Relaxed point defects in Cu3SbTe4 (I-42m)

Each is one defect in a periodic cell, named by the atoms that it adds and removes. Nearby atoms may have rearranged, and its site needn't be the most stable one. Unless it was free, the lattice is the bulk crystal's, which may come from another functional.

One interstitial Cl atom (ClCu24Sb8Te32), relaxed in r2SCAN+rVV10 with the lattice free:
65
Lattice="-12.0951 -0.0188 -0.1167 5.9416 6.0411 -12.0367 0.1931 -24.2158 24.145" pbc="T T T"
Te -1.45 4.774 -10.556
Te 4.585 4.726 -10.314
Cu -6.144 3.226 -8.879
Sb -6.116 -0.021 -6.094
Sb -0.047 0.134 -6.126
Cu 2.985 2.997 -6.031
Te -4.418 1.587 -4.455
Te 1.705 1.504 -4.377
Cu -2.999 -0.054 -3.092
Cu -6.017 -3.054 -3.033
Cu 3.013 -0.118 -2.916
Te -4.624 -1.415 -1.658
Te 1.301 -1.461 -1.627
Cu -6.023 -6.046 -0.074
Sb -2.9 -3.038 -0.099
Sb -9.013 -2.993 -0.025
Cl -0.004 -4.324 0.484
Te -1.471 -7.521 1.496
Te -4.627 -4.622 1.526
Te 4.761 -7.501 1.672
Te -10.123 -4.341 2.279
Cu -6.03 -2.936 2.845
Cu -3.018 -6.043 2.924
Cu -5.94 -9.084 3.009
Cu 3.177 -6.419 3.254
Te -7.861 -4.262 4.082
Te -1.601 -4.442 4.344
Te 4.483 -10.483 4.43
Te -4.359 -7.65 4.408
Te 1.561 -7.858 4.487
Sb -5.986 -12.13 5.986
Cu -8.981 -9.121 5.982
Cu -2.948 -9.045 6.029
Sb -0.069 -11.94 6.056
Te -7.516 -7.666 7.516
Te -4.29 -10.494 7.623
Te 1.717 -10.505 7.72
Te -1.527 -7.75 7.704
Cu 2.922 -12.413 8.839
Cu -5.972 -9.115 8.942
Cu -2.913 -12.12 9.027
Te -7.648 -10.798 9.901
Te -4.597 -13.561 10.301
Te 1.364 -13.58 10.434
Te -1.289 -10.732 10.442
Cu -6.407 -12.346 11.525
Cu -5.949 -18.193 12.013
Cu 0.16 -18.069 11.989
Sb 3.108 -15.194 12.024
Sb -2.917 -15.11 12.025
Te -4.551 -16.777 13.621
Te 1.505 -16.76 13.712
Cu -2.881 -18.099 15.045
Cu -5.991 -15.154 14.955
Cu 3.077 -18.171 15.136
Te -7.656 -16.5 16.346
Te 1.713 -19.852 16.494
Te -4.316 -19.576 16.573
Cu -2.943 -21.172 18.053
Te -7.528 -19.81 19.63
Te -1.411 -19.973 19.675
Cu -5.913 -21.233 21.003
Cu 0.255 -21.3 21.097
Te -7.29 -22.848 22.409
Te -1.165 -22.907 22.461
